Relaxed structures: Pnma BaI2(101) on Ia-3 Lu2O3(110)

2 cells of BaI2(101) on 2 of Lu2O3(110), with [010] along [001]; the film is strained by +4.1% and −3.1% in the plane and −0.2% along its normal. The learned potential PET-MAD placed the film on the substrate, for up to three pairs of terminations. DFT then relaxed up to 6 Å on each side of the interface, with the rest of the substrate held and the rest of the film rigid, and the same atoms of each slab alone.

The interface (24 Ba, 48 I, 80 Lu and 120 O atoms), relaxed in r2SCAN+rVV10:
272
Lattice="5.9118 8.3605 0 -11.8235 8.3605 0 0 0 51.84" pbc="T T F"
O 0.826 4.126 6.627
O -2.13 12.486 6.627
O -8.106 10.649 6.711
O 0.762 10.649 6.711
O -2.43 5.718 6.85
O -5.386 14.079 6.85
O -6.493 6.754 6.868
O 2.374 6.754 6.868
Lu -7.642 8.573 6.857
Lu 1.225 8.573 6.857
Lu 1.488 2.146 7.032
Lu -1.467 10.507 7.032
Lu -4.407 6.322 7.068
Lu 4.46 6.322 7.068
O -0.664 1.874 7.219
Lu -1.201 4.028 7.209
O -3.62 10.235 7.219
Lu -4.157 12.388 7.209
O -9.637 8.367 7.251
O -0.769 8.367 7.251
Lu -7.2 5.172 8.299
Lu 1.668 5.172 8.299
O -4.957 5.049 8.61
Lu -1.661 7.018 8.629
O -3.788 7.588 8.581
O 5.08 7.588 8.581
O -6.746 9.131 8.639
O 2.121 9.131 8.639
O -7.913 13.41 8.61
Lu -4.617 15.379 8.629
Lu -7.57 11.251 8.714
Lu 1.298 11.251 8.714
O 1.997 2.998 8.909
O -2.498 3.281 8.877
O -0.438 5.22 8.866
O -0.959 11.359 8.909
O -5.454 11.641 8.877
O -3.393 13.58 8.866
Lu -1.642 1.225 8.973
Lu -4.598 9.585 8.973
O -9.585 8.261 10.229
O -0.718 8.261 10.229
O -6.9 6.208 10.307
O 1.968 6.208 10.307
Lu -4.64 6.411 10.356
Lu 4.228 6.411 10.356
O -0.435 2.232 10.502
O -3.391 10.593 10.502
Lu -1.466 4.191 10.573
O -2.509 6.129 10.649
Lu -7.395 8.357 10.588
Lu 1.472 8.357 10.588
Lu -4.421 12.552 10.573
O -5.465 14.489 10.649
Lu -10.138 10.319 10.801
Lu -1.271 10.319 10.801
O -7.888 10.516 10.808
O 0.979 10.516 10.808
O -5.194 8.432 10.913
O 3.674 8.432 10.913
O -2.507 3.132 12.235
O -4.941 5.407 12.243
Lu -10.15 7.177 12.159
Lu -1.282 7.177 12.159
O -5.463 11.492 12.235
O -7.896 13.767 12.243
O -0.449 5.082 12.32
O -3.405 13.442 12.32
Lu -1.282 1.322 12.399
Lu -7.194 5.503 12.399
Lu 1.674 5.503 12.399
Lu -4.238 9.683 12.399
O 1.985 3.361 12.478
O -0.971 11.721 12.478
Lu -4.63 3.274 12.639
O -8.035 7.595 12.555
O 0.832 7.595 12.555
O -10.991 9.131 12.563
O -2.123 9.131 12.563
Lu -7.586 11.634 12.639
O -5.079 8.356 13.889
O 3.788 8.356 13.889
Lu -1.674 4.319 13.969
O -2.252 6.504 13.974
Lu -4.63 12.679 13.969
O -5.208 14.865 13.974
O -8.164 10.13 14.124
O 0.703 10.13 14.124
Lu 1.478 2.09 14.209
Lu -4.434 6.27 14.209
Lu 4.434 6.27 14.209
Lu -1.478 10.451 14.209
O -0.704 2.41 14.294
O -3.659 10.771 14.294
O -6.615 6.037 14.444
O 2.252 6.037 14.444
Lu -7.194 8.222 14.449
Lu 1.674 8.222 14.449
O -3.788 4.185 14.529
O -6.744 12.545 14.529
Lu -1.282 0.906 15.779
Lu -4.238 9.267 15.779
O 2.123 3.41 15.855
O -0.832 4.946 15.863
O -10.852 9.18 15.94
O -1.985 9.18 15.94
O -0.832 11.77 15.855
O -3.788 13.306 15.863
Lu -1.674 7.038 16.019
Lu -7.586 11.219 16.019
Lu 1.282 11.219 16.019
Lu -4.63 15.399 16.019
O -8.419 7.459 16.098
O 0.449 7.459 16.098
O -3.927 7.134 16.175
O 4.941 7.134 16.175
O -6.361 9.409 16.183
O 2.507 9.409 16.183
Lu -7.586 5.364 16.259
Lu 1.282 5.364 16.259
O -3.659 4.094 17.51
O -6.615 12.454 17.51
O -0.971 2.046 17.595
Lu 1.282 2.229 17.589
O -3.927 10.406 17.595
Lu -1.674 10.589 17.589
O -6.361 6.411 17.744
O 2.507 6.411 17.744
Lu -1.478 4.18 17.829
Lu -7.39 8.361 17.829
Lu 1.478 8.361 17.829
Lu -4.434 12.541 17.829
O -8.419 10.31 17.914
O 0.449 10.31 17.914
O 0.704 4.267 18.149
Lu -4.238 6.132 18.07
O -1.985 6.315 18.064
O -2.252 12.627 18.149
Lu -7.194 14.492 18.07
O -4.941 14.675 18.064
Lu -4.215 3.007 19.395
Lu -7.193 11.364 19.403
O -8.428 7.286 19.466
O 0.43 7.323 19.46
O -6.352 9.242 19.549
O -10.847 9.566 19.476
O -1.98 9.585 19.491
Lu -1.272 1.331 19.622
Lu -7.176 5.496 19.625
Lu 1.685 5.497 19.623
O 2.509 9.28 19.56
Lu -4.249 9.689 19.626
O 4.942 7.557 19.669
O -8.045 13.311 19.747
O -2.108 3.452 19.798
O -5.046 4.97 19.832
O -3.926 7.535 19.752
Lu -1.688 7.46 19.848
O -5.06 11.775 19.805
Lu -4.657 15.812 19.851
O 0.883 4.123 21.103
Lu -7.607 8.46 21.196
Lu 1.3 8.483 21.199
O -8.188 10.598 21.156
O 0.666 10.709 21.184
O -2.079 12.499 21.152
O -2.257 5.999 21.401
O -5.236 14.32 21.358
Lu -4.449 6.264 21.532
Lu 4.38 6.28 21.47
O -6.608 6.557 21.514
O 2.224 6.592 21.488
Lu -10.355 10.415 21.491
Lu -1.49 10.438 21.459
O -0.72 1.868 21.655
Lu -1.257 4.06 21.744
O -3.642 10.162 21.677
O -9.723 8.312 21.822
O -0.812 8.379 21.793
Lu -4.281 12.407 21.768
O -7.928 13.157 22.806
Lu 1.738 4.951 22.914
Lu -1.341 13.416 22.928
O 5.084 7.655 22.981
O -6.732 9.07 23.023
O 2.086 9.175 23.05
Lu -1.553 7.018 23.118
Lu 1.302 11.197 23.145
Lu -4.73 15.36 23.119
O -2.553 3.223 23.168
O -5.037 4.982 23.218
Lu -7.635 11.156 23.152
O -5.48 11.491 23.208
O -0.335 5.382 23.299
O -3.67 7.555 23.315
Lu -4.792 9.518 23.32
Lu 4.105 9.511 23.296
O -3.372 13.763 23.28
O 2.031 2.878 23.369
O -0.987 11.252 23.511
Ba -4.239 6.134 25.351
I -0.066 1.182 25.729
I 2.636 5.966 25.659
Ba -1.534 10.926 25.889
I -7.487 6.075 26.082
I -1.094 7.417 26.307
I -4.647 9.707 26.32
I 1.89 11.104 26.483
I -8.445 10.206 27.283
I -5.428 14.149 27.277
Ba 0.615 4.018 27.442
Ba 3.694 8.048 27.889
Ba -8.827 7.23 29.211
Ba -5.918 11.377 29.277
I -4.909 7.347 29.388
I -1.983 11.66 29.377
I -0.105 1.226 30.035
I -1.478 5.099 30.049
I 2.743 5.296 29.984
I 1.462 9.261 30.208
Ba -4.738 4.269 31.01
Ba -1.782 8.45 31.01
I -8.292 9.907 31.376
I -5.336 14.087 31.376
I -7.39 6.144 32.353
I -4.434 10.324 32.353
Ba 0.876 3.42 32.72
Ba 3.832 7.6 32.72
I -2.469 2.659 33.327
I 0.487 6.839 33.327
I -3.66 6.64 33.93
I -0.705 10.82 33.93
I -10.813 8.558 34.306
I -7.857 12.738 34.306
Ba -6.761 8.834 34.413
Ba -3.805 13.014 34.413
Ba -4.089 3.801 36.142
Ba -1.133 7.982 36.142
I -0.039 4.076 36.246
I 2.917 8.256 36.246
I -7.192 5.997 36.627
I -4.237 10.177 36.627
I -8.38 9.974 37.226
I -5.424 14.154 37.226
Ba 0.096 0.851 37.834
Ba 3.052 5.032 37.834
I -3.458 6.489 38.201
I -0.502 10.669 38.201
I -2.555 2.725 39.178
I 0.4 6.906 39.178
Ba -6.113 8.362 39.545
Ba -3.158 12.543 39.545
I -9.383 7.545 40.315
I -6.427 11.725 40.315
I 1.206 3.2 40.608
I 4.162 7.38 40.608
I -5.765 4.987 41.026
I -2.81 9.167 41.026
Ba -1.812 5.334 41.347
Ba 1.144 9.515 41.347
Ba -11.327 8.926 43.004
Ba -8.371 13.107 43.004
I -2.325 2.561 43.324
I 0.631 6.741 43.324
I -6.81 8.859 43.261
I -3.854 13.039 43.261
Ba -6.591 5.566 44.152
Ba -3.635 9.746 44.152
I -3.36 6.42 44.693
I -0.404 10.6 44.693
I -9.864 11.03 45.158
I -6.908 15.21 45.158

The strained slab of Pnma BaI2(101) alone (24 Ba and 48 I atoms), relaxed in r2SCAN+rVV10:
72
Lattice="5.9118 8.3605 0 -11.8235 8.3605 0 0 0 33.6" pbc="T T F"
I -1.065 1.743 6.948
I 1.854 5.869 6.95
I -7.363 6.337 7.421
I -4.578 10.277 7.427
Ba -1.417 11.358 7.824
Ba -4.056 6.953 7.895
I -5.57 14.292 8.747
I -8.501 10.092 8.759
I -4.149 3.695 8.903
I -1.016 8.129 8.903
Ba 0.561 3.687 9.134
Ba 3.407 7.946 9.088
Ba -8.978 7.289 10.726
Ba -6.019 11.478 10.725
I -5.022 7.639 11.012
I -2.149 11.88 11.019
I -0.219 1.083 11.475
I 2.756 5.29 11.474
I -1.447 5.111 11.715
I 1.535 9.272 11.826
Ba -4.719 4.292 12.528
Ba -1.763 8.473 12.528
I -8.273 9.93 12.895
I -5.317 14.11 12.895
I -7.371 6.167 13.872
I -4.415 10.347 13.872
Ba 0.895 3.443 14.239
Ba 3.851 7.623 14.239
I -2.45 2.682 14.846
I 0.506 6.862 14.846
I -3.641 6.663 15.449
I -0.685 10.843 15.449
I -10.794 8.581 15.825
I -7.838 12.761 15.825
Ba -6.742 8.857 15.931
Ba -3.786 13.037 15.931
Ba -4.07 3.824 17.661
Ba -1.114 8.005 17.661
I -0.02 4.099 17.765
I 2.936 8.279 17.765
I -7.173 6.02 18.146
I -4.217 10.2 18.146
I -8.361 9.997 18.745
I -5.405 14.177 18.745
Ba 0.115 0.874 19.353
Ba 3.071 5.054 19.353
I -3.439 6.512 19.72
I -0.483 10.692 19.72
I -2.536 2.748 20.697
I 0.419 6.928 20.697
Ba -6.094 8.385 21.064
Ba -3.138 12.565 21.064
I -9.364 7.568 21.834
I -6.408 11.748 21.834
I 1.225 3.223 22.126
I 4.181 7.403 22.126
I -5.746 5.01 22.545
I -2.79 9.19 22.545
Ba -1.793 5.357 22.866
Ba 1.163 9.537 22.866
Ba -11.308 8.949 24.522
Ba -8.352 13.129 24.522
I -2.306 2.583 24.843
I 0.65 6.764 24.843
I -6.791 8.882 24.78
I -3.835 13.062 24.78
Ba -6.572 5.589 25.671
Ba -3.616 9.769 25.671
I -3.341 6.443 26.212
I -0.385 10.623 26.212
I -9.845 11.053 26.677
I -6.889 15.233 26.677

The interface (24 Ba, 48 I, 80 Lu and 120 O atoms), relaxed in r2SCAN+rVV10:
272
Lattice="5.9118 8.3605 0 -11.8235 8.3605 0 0 0 51.84" pbc="T T F"
O -3.636 7.742 6.699
O 5.231 7.742 6.699
O -6.857 9.109 6.697
O 2.011 9.109 6.697
Lu 1.667 4.94 6.77
O -5.064 4.956 6.775
O -8.02 13.316 6.775
Lu -1.288 13.3 6.77
O -0.438 5.33 6.865
O -3.394 13.69 6.865
O 1.951 2.932 7.039
Lu -1.708 7.018 6.983
Lu -7.609 11.172 6.962
Lu 1.258 11.172 6.962
O -1.005 11.293 7.039
Lu -4.664 15.379 6.983
O -2.59 3.157 7.09
Lu -4.771 9.493 7.143
Lu 4.097 9.493 7.143
O -5.546 11.518 7.09
Lu -4.627 6.384 8.276
Lu 4.241 6.384 8.276
O -9.61 8.266 8.307
O -0.742 8.266 8.307
O -6.918 6.172 8.437
O 1.949 6.173 8.437
Lu -1.437 4.136 8.528
Lu -4.393 12.496 8.528
O -0.464 2.188 8.592
Lu -7.423 8.334 8.611
Lu 1.444 8.334 8.611
O -3.42 10.548 8.592
O -2.495 6.112 8.706
O -5.451 14.472 8.706
Lu -10.188 10.306 8.909
Lu -1.321 10.306 8.909
O -5.255 8.445 8.968
O 3.612 8.445 8.968
O -7.92 10.463 8.952
O 0.948 10.463 8.952
O -2.499 3.146 10.318
O -4.913 5.439 10.29
Lu -1.287 7.152 10.27
O -5.455 11.506 10.318
O -7.869 13.799 10.29
Lu -4.243 15.513 10.27
O -0.446 5.077 10.411
O -3.402 13.438 10.411
Lu -1.303 1.327 10.481
Lu -7.19 5.506 10.503
Lu 1.678 5.506 10.503
Lu -4.259 9.687 10.481
O 1.973 3.367 10.571
O -0.983 11.727 10.571
Lu -4.619 3.291 10.719
O -8.06 7.6 10.654
O 0.807 7.6 10.654
O -11.003 9.106 10.668
O -2.136 9.106 10.668
Lu -7.575 11.652 10.719
O -5.079 8.356 11.992
O 3.788 8.356 11.992
Lu -1.674 4.319 12.072
O -2.252 6.504 12.077
Lu -4.63 12.679 12.072
O -5.208 14.865 12.077
O -8.164 10.13 12.227
O 0.703 10.13 12.227
Lu 1.478 2.09 12.312
Lu -4.434 6.27 12.312
Lu 4.434 6.27 12.312
Lu -1.478 10.451 12.312
O -0.704 2.41 12.397
O -3.659 10.771 12.397
O -6.615 6.037 12.547
O 2.252 6.037 12.547
O -3.788 4.185 12.632
Lu -7.194 8.222 12.552
Lu 1.674 8.222 12.552
O -6.744 12.545 12.632
Lu -1.282 0.906 13.882
Lu -4.238 9.267 13.882
O 2.123 3.41 13.958
O -0.832 4.946 13.966
O -10.852 9.18 14.043
O -1.985 9.18 14.043
O -0.832 11.77 13.958
O -3.788 13.306 13.966
Lu -1.674 7.038 14.122
Lu -7.586 11.219 14.122
Lu 1.282 11.219 14.122
Lu -4.63 15.399 14.122
O -8.419 7.459 14.201
O 0.449 7.459 14.201
O -3.927 7.134 14.278
O 4.941 7.134 14.278
O -6.361 9.409 14.286
O 2.507 9.409 14.286
Lu -7.586 5.364 14.362
Lu 1.282 5.364 14.362
O -3.659 4.094 15.612
O -6.615 12.454 15.612
O -0.971 2.046 15.697
Lu 1.282 2.229 15.692
O -3.927 10.406 15.697
Lu -1.674 10.589 15.692
O -6.361 6.411 15.847
O 2.507 6.411 15.847
Lu -1.478 4.18 15.932
Lu -7.39 8.361 15.932
Lu 1.478 8.361 15.932
Lu -4.434 12.541 15.932
O -8.419 10.31 16.017
O 0.449 10.31 16.017
Lu -4.238 6.132 16.172
O -1.985 6.315 16.167
Lu -7.194 14.492 16.172
O -4.941 14.675 16.167
O 0.704 4.267 16.252
O -2.252 12.627 16.252
Lu -4.238 2.997 17.502
Lu -7.194 11.357 17.502
O -8.419 7.312 17.578
O 0.449 7.312 17.578
O -10.852 9.587 17.586
O -1.985 9.587 17.586
Lu -1.282 1.322 17.742
Lu -7.194 5.503 17.742
Lu 1.674 5.503 17.742
O -6.361 9.262 17.663
O 2.507 9.262 17.663
Lu -4.238 9.683 17.742
O -3.927 7.541 17.821
O 4.941 7.541 17.821
O -2.123 3.414 17.898
O -5.079 4.951 17.906
O -5.079 11.775 17.898
O -8.035 13.311 17.906
Lu -10.542 7.454 17.982
Lu -1.674 7.454 17.982
O 0.8 4.188 19.213
O -2.127 12.527 19.22
Lu -7.6 8.506 19.313
Lu 1.286 8.502 19.316
O -8.172 10.672 19.291
O 0.721 10.684 19.325
O -2.244 5.96 19.496
Lu -4.433 6.277 19.543
Lu -10.352 10.435 19.534
Lu -1.48 10.451 19.531
O -5.205 14.3 19.472
Lu -7.376 14.638 19.54
O -6.609 6.594 19.608
O 2.261 6.61 19.601
O -0.73 1.859 19.798
Lu -1.275 4.024 19.767
O -9.723 8.358 19.837
O -3.645 10.204 19.795
Lu -4.229 12.387 19.774
O -0.837 8.357 19.936
Lu -7.178 5.118 21.107
Lu 1.711 5.108 21.093
O -4.946 4.986 21.229
O -3.778 7.558 21.24
O 5.043 7.606 21.21
O -6.698 9.154 21.177
O -7.907 13.377 21.231
O 2.07 9.149 21.251
O 2.018 2.979 21.436
Lu -1.697 7.036 21.436
Lu -7.569 11.24 21.352
Lu 1.288 11.23 21.382
Lu -4.647 15.383 21.426
O -2.491 3.278 21.509
O -0.457 5.233 21.532
O -0.916 11.301 21.483
O -5.429 11.643 21.47
O -3.406 13.547 21.528
Lu -1.639 1.183 21.732
Lu -4.576 9.55 21.721
O -9.508 8.341 22.673
O -6.877 6.323 22.779
O 1.97 6.312 22.788
Lu -4.737 6.452 22.874
Lu 4.196 6.471 22.864
O -0.321 2.326 22.984
Lu -1.367 4.152 23.02
O -3.312 10.736 23.035
Lu -4.445 12.581 23.034
O -0.858 8.29 23.066
Lu 1.511 8.302 23.111
Lu -7.325 8.413 23.073
O -5.579 14.317 23.097
Lu -10.038 10.23 23.195
O -2.632 5.887 23.318
Lu -1.277 10.324 23.264
O -7.938 10.492 23.294
O -5.204 8.41 23.425
O 3.569 8.447 23.493
O 0.923 10.542 23.523
Ba -2.05 7.222 25.354
I -7.549 13.059 25.414
Ba 1.677 10.941 25.854
I -5.245 5.817 26.017
I -10.158 9.094 25.965
I -1.016 3.96 26.211
I -1.788 10.54 26.233
I 1.403 7.579 26.513
I -6.239 9.721 27.189
I -3.618 13.873 27.198
Ba 5.163 7.303 27.327
Ba -9.23 11.619 27.852
Ba -6.802 6.916 29.097
I -2.697 7.333 29.148
Ba -3.785 11.071 29.193
I 0.337 11.508 29.329
I 3.617 9.081 29.908
I -7 13.363 29.933
I -9.977 9.102 30.039
I 0.638 4.876 30.118
Ba -2.602 4.034 30.914
Ba 0.354 8.214 30.914
I -6.156 9.671 31.28
I -3.2 13.852 31.28
I -5.254 5.908 32.257
I -2.298 10.088 32.257
Ba -8.812 11.545 32.624
Ba -5.856 15.725 32.624
I -0.333 2.423 33.231
I 2.623 6.604 33.231
I -1.524 6.405 33.834
I 1.431 10.585 33.834
I -8.677 8.322 34.21
I -5.721 12.503 34.21
Ba -4.625 8.598 34.316
Ba -1.669 12.778 34.316
Ba -1.953 3.566 36.046
Ba 1.003 7.746 36.046
I 2.097 3.841 36.15
I 5.053 8.021 36.15
I -5.056 5.761 36.531
I -2.101 9.941 36.531
I -6.244 9.738 37.13
I -3.288 13.919 37.13
Ba -9.591 8.976 37.738
Ba -6.636 13.156 37.738
I -1.322 6.253 38.105
I 1.634 10.433 38.105
I -0.42 2.49 39.082
I 2.536 6.67 39.082
Ba -3.978 8.127 39.449
Ba -1.022 12.307 39.449
I -7.247 7.309 40.219
I -4.291 11.489 40.219
I -8.482 11.325 40.512
I -5.526 15.505 40.512
I -3.63 4.751 40.93
I -0.674 8.931 40.93
Ba 0.324 5.099 41.251
Ba 3.28 9.279 41.251
Ba -9.191 8.691 42.908
Ba -6.235 12.871 42.908
I -0.189 2.325 43.228
I 2.767 6.505 43.228
I -4.674 8.623 43.165
I -1.718 12.804 43.165
Ba -4.455 5.33 44.056
Ba -1.499 9.511 44.056
I -1.224 6.184 44.597
I 1.732 10.365 44.597
I -7.728 10.794 45.062
I -4.772 14.974 45.062

The interface (24 Ba, 48 I, 80 Lu and 120 O atoms), relaxed in r2SCAN+rVV10:
272
Lattice="5.9118 8.3605 0 -11.8235 8.3605 0 0 0 53.76" pbc="T T F"
O 0.826 4.126 7.256
O -8.106 10.649 7.339
O 0.762 10.649 7.339
O -2.13 12.486 7.256
O -2.43 5.718 7.478
O -6.493 6.754 7.497
O 2.374 6.754 7.497
Lu -7.642 8.573 7.486
Lu 1.225 8.573 7.486
O -5.386 14.079 7.478
Lu 1.488 2.146 7.66
Lu -4.407 6.322 7.697
Lu 4.46 6.322 7.697
Lu -1.467 10.507 7.66
O -0.664 1.874 7.847
Lu -1.201 4.028 7.838
O -3.62 10.235 7.847
Lu -4.157 12.388 7.838
O -9.637 8.367 7.879
O -0.769 8.367 7.879
Lu -7.2 5.172 8.928
Lu 1.668 5.172 8.928
O -4.957 5.049 9.238
O -3.788 7.588 9.209
O 5.08 7.588 9.209
O -7.913 13.41 9.238
Lu -1.661 7.018 9.257
O -6.746 9.131 9.267
O 2.121 9.131 9.267
Lu -7.57 11.251 9.342
Lu 1.298 11.251 9.342
Lu -4.617 15.379 9.257
O 1.997 2.998 9.537
O -2.498 3.281 9.505
O -0.438 5.22 9.494
O -0.959 11.359 9.537
O -5.454 11.641 9.505
O -3.393 13.58 9.494
Lu -1.642 1.225 9.602
Lu -4.598 9.585 9.602
O -6.9 6.208 10.935
O 1.968 6.208 10.935
O -9.585 8.261 10.857
O -0.718 8.261 10.857
Lu -4.64 6.411 10.985
Lu 4.228 6.411 10.985
O -0.435 2.232 11.13
O -3.391 10.593 11.13
Lu -1.466 4.191 11.201
Lu -7.395 8.357 11.216
Lu 1.472 8.357 11.216
Lu -4.421 12.552 11.201
O -2.509 6.129 11.277
O -5.465 14.489 11.277
Lu -10.138 10.319 11.429
Lu -1.271 10.319 11.429
O -7.888 10.516 11.436
O 0.979 10.516 11.436
O -5.194 8.432 11.541
O 3.674 8.432 11.541
Lu -10.15 7.177 12.787
Lu -1.282 7.177 12.787
O -2.507 3.132 12.864
O -0.449 5.082 12.948
O -4.941 5.407 12.871
O -5.463 11.492 12.864
O -3.405 13.442 12.948
O -7.896 13.767 12.871
Lu -1.282 1.322 13.027
Lu -7.194 5.503 13.027
Lu 1.674 5.503 13.027
Lu -4.238 9.683 13.027
O 1.985 3.361 13.106
O -0.971 11.721 13.106
O -8.035 7.595 13.183
O 0.832 7.595 13.183
O -10.991 9.131 13.191
O -2.123 9.131 13.191
Lu -4.63 3.274 13.268
Lu -7.586 11.634 13.268
O -5.079 8.356 14.518
O 3.788 8.356 14.518
Lu -1.674 4.319 14.597
O -2.252 6.504 14.603
Lu -4.63 12.679 14.597
O -5.208 14.865 14.603
Lu 1.478 2.09 14.838
Lu -4.434 6.27 14.838
Lu 4.434 6.27 14.838
O -8.164 10.13 14.753
O 0.703 10.13 14.753
Lu -1.478 10.451 14.838
O -0.704 2.41 14.922
O -3.659 10.771 14.922
O -6.615 6.037 15.072
O 2.252 6.037 15.072
Lu -7.194 8.222 15.078
Lu 1.674 8.222 15.078
O -3.788 4.185 15.157
O -6.744 12.545 15.157
Lu -1.282 0.906 16.408
Lu -4.238 9.267 16.408
O 2.123 3.41 16.484
O -0.832 4.946 16.492
O -0.832 11.77 16.484
O -3.788 13.306 16.492
Lu -1.674 7.038 16.648
O -10.852 9.18 16.569
O -1.985 9.18 16.569
Lu -7.586 11.219 16.648
Lu 1.282 11.219 16.648
Lu -4.63 15.399 16.648
O -8.419 7.459 16.727
O 0.449 7.459 16.727
O -3.927 7.134 16.804
O 4.941 7.134 16.804
O -6.361 9.409 16.812
O 2.507 9.409 16.812
Lu -7.586 5.364 16.888
Lu 1.282 5.364 16.888
O -3.659 4.094 18.138
O -6.615 12.454 18.138
O -0.971 2.046 18.223
Lu 1.282 2.229 18.218
O -3.927 10.406 18.223
Lu -1.674 10.589 18.218
O -6.361 6.411 18.373
O 2.507 6.411 18.373
Lu -1.478 4.18 18.458
Lu -7.39 8.361 18.458
Lu 1.478 8.361 18.458
O -8.419 10.31 18.543
O 0.449 10.31 18.543
Lu -4.434 12.541 18.458
Lu -4.238 6.132 18.698
O -1.985 6.315 18.693
Lu -7.194 14.492 18.698
O -4.941 14.675 18.693
O 0.704 4.267 18.778
O -2.252 12.627 18.778
Lu -4.236 3.009 20.031
Lu -7.182 11.358 20.034
O -8.447 7.306 20.082
O 0.452 7.336 20.132
O -10.871 9.572 20.098
O -1.949 9.577 20.117
Lu -1.293 1.308 20.225
O -6.352 9.255 20.197
O 2.502 9.254 20.205
Lu -7.183 5.501 20.253
Lu 1.681 5.505 20.263
O 4.929 7.54 20.323
O -3.904 7.553 20.311
Lu -4.226 9.697 20.25
O -2.121 3.439 20.448
O -5.072 4.957 20.405
O -5.057 11.787 20.404
O -8.054 13.308 20.4
Lu -1.688 7.464 20.474
Lu -4.661 15.814 20.476
O -2.028 12.485 21.748
O 0.797 4.183 21.781
Lu -7.624 8.465 21.829
O -8.247 10.635 21.772
Lu 1.288 8.47 21.864
O 0.776 10.637 21.869
O -2.247 5.969 22.015
O -5.22 14.32 21.976
Lu 1.441 2.062 22.093
Lu -4.489 6.316 22.11
O -6.635 6.582 22.119
Lu -1.454 10.447 22.131
Lu -7.422 14.581 22.13
O 2.237 6.6 22.167
O -0.765 1.853 22.259
O -3.618 10.222 22.274
Lu -4.231 12.404 22.349
Lu -1.302 4.046 22.374
O -9.747 8.334 22.444
O -0.811 8.349 22.463
O -8.019 13.193 23.543
O -4.947 4.903 23.554
Lu 1.707 4.963 23.589
O -3.754 7.689 23.643
O -5.589 11.522 23.639
Lu -1.248 13.357 23.564
Lu -1.773 7.074 23.738
O 5.135 7.594 23.66
O -6.815 9.119 23.662
Lu -4.655 15.309 23.74
Lu -7.681 11.154 23.772
Lu 1.269 11.287 23.834
Lu 4.182 9.422 23.909
Lu -4.826 9.528 23.868
O -3.334 13.717 23.883
O 1.909 2.884 23.993
O 2.085 9.085 23.968
O -0.861 11.262 24.047
O -2.355 3.168 24.08
O -0.417 5.425 24.108
Ba -1.131 4.197 26.16
I -7.128 6.612 26.183
Ba 1.6 8.489 26.417
I -4.367 10.571 26.577
I -0.789 0.872 26.766
I 2.302 5.267 26.762
I -1.702 7.583 26.966
I -4.49 3.487 27.238
I -8.284 9.952 27.893
I -5.146 14.154 27.894
Ba -2.086 12.364 28.119
Ba -5.296 8.051 28.488
Ba -7.795 12.771 29.803
I -0.124 3.99 29.881
I 2.837 8.193 29.92
Ba -10.798 8.605 29.871
I -7.579 6.364 30.633
I -4.608 10.594 30.685
I -0.493 10.637 30.735
I -3.397 6.456 30.809
Ba -3.114 3.127 31.606
Ba -0.158 7.307 31.606
I -8.438 10.016 31.973
I -5.482 14.196 31.973
I -0.463 1.252 32.95
I 2.493 5.432 32.95
Ba -5.786 8.137 33.317
Ba -2.83 12.317 33.317
I -5.389 4.729 33.924
I -2.433 8.91 33.924
I -1.238 4.933 34.527
I 1.718 9.113 34.527
I -8.869 7.189 34.903
I -5.913 11.37 34.903
Ba 1.864 2.741 35.009
Ba 4.819 6.921 35.009
Ba -3.772 3.583 36.739
Ba -0.816 7.763 36.739
I -4.863 7.493 36.843
I -1.907 11.673 36.843
I -0.667 1.389 37.224
I 2.289 5.569 37.224
I -8.345 9.955 37.823
I -5.389 14.135 37.823
Ba -7.948 6.545 38.431
Ba -4.992 10.726 38.431
I -1.448 5.073 38.798
I 1.508 9.254 38.798
I -5.297 4.67 39.775
I -2.341 8.85 39.775
Ba 1.203 3.195 40.142
Ba 4.159 7.375 40.142
I -10.241 8.158 40.665
I -7.285 12.338 40.665
I -6.148 8.399 41.406
I -3.192 12.579 41.406
I -1.935 2.284 41.762
I 1.021 6.465 41.762
Ba -2.992 6.171 42.028
Ba -0.036 10.352 42.028
Ba -8.668 7.041 43.491
I -9.556 10.817 43.466
Ba -5.712 11.221 43.491
I -6.6 14.998 43.466
I -5.721 4.964 43.949
I -2.765 9.144 43.949
Ba -0.75 1.451 44.922
Ba 2.206 5.631 44.922
I -1.176 4.887 45.1
I 1.78 9.068 45.1
I -10.028 8.019 46.436
I -7.073 12.199 46.436

The strained slab of Pnma BaI2(101) alone (24 Ba and 48 I atoms), relaxed in r2SCAN+rVV10:
72
Lattice="5.9118 8.3605 0 -11.8235 8.3605 0 0 0 33.6" pbc="T T F"
I -6.657 5.724 6.608
I -3.665 9.956 6.609
I -0.362 1.144 7.074
I 2.746 5.541 7.079
Ba -0.422 4.484 7.488
Ba 2.247 8.868 7.543
I -8.088 9.9 8.408
I -5.151 14.095 8.42
I -3.594 3.76 8.569
I -0.795 7.717 8.569
Ba -5.242 7.896 8.748
Ba -2.381 12.144 8.794
Ba -10.592 8.539 10.387
Ba -7.638 12.713 10.387
I 0.323 3.96 10.68
I 3.204 8.194 10.667
I -7.521 6.387 11.134
I -4.583 10.542 11.134
I -0.38 10.727 11.387
I -3.36 6.563 11.48
Ba -3.014 3.187 12.189
Ba -0.058 7.367 12.189
I -8.338 10.075 12.555
I -5.382 14.256 12.555
I -0.363 1.311 13.532
I 2.593 5.492 13.532
Ba -5.686 8.196 13.899
Ba -2.73 12.377 13.899
I -5.289 4.789 14.506
I -2.333 8.969 14.506
I -1.138 4.993 15.11
I 1.818 9.173 15.11
I -8.769 7.249 15.486
I -5.814 11.429 15.486
Ba 1.963 2.801 15.592
Ba 4.919 6.981 15.592
Ba -3.672 3.643 17.322
Ba -0.716 7.823 17.322
I -4.763 7.553 17.425
I -1.807 11.733 17.425
I -0.567 1.448 17.806
I 2.389 5.628 17.806
I -8.245 10.014 18.405
I -5.289 14.195 18.405
Ba -7.848 6.605 19.013
Ba -4.892 10.785 19.013
I -1.348 5.133 19.38
I 1.607 9.313 19.38
I -5.197 4.729 20.357
I -2.241 8.91 20.357
Ba 1.303 3.254 20.724
Ba 4.259 7.434 20.724
I -10.142 8.218 21.247
I -7.186 12.398 21.247
I -6.048 8.459 21.988
I -3.092 12.639 21.988
I -1.835 2.344 22.345
I 1.121 6.524 22.345
Ba -2.893 6.231 22.61
Ba 0.063 10.411 22.61
I -9.457 10.877 24.049
I -6.501 15.057 24.049
Ba -8.568 7.1 24.073
Ba -5.612 11.281 24.073
I -5.621 5.023 24.532
I -2.665 9.203 24.532
Ba -0.65 1.511 25.505
Ba 2.306 5.691 25.505
I -1.076 4.947 25.682
I 1.88 9.127 25.682
I -9.929 8.078 27.018
I -6.973 12.259 27.018
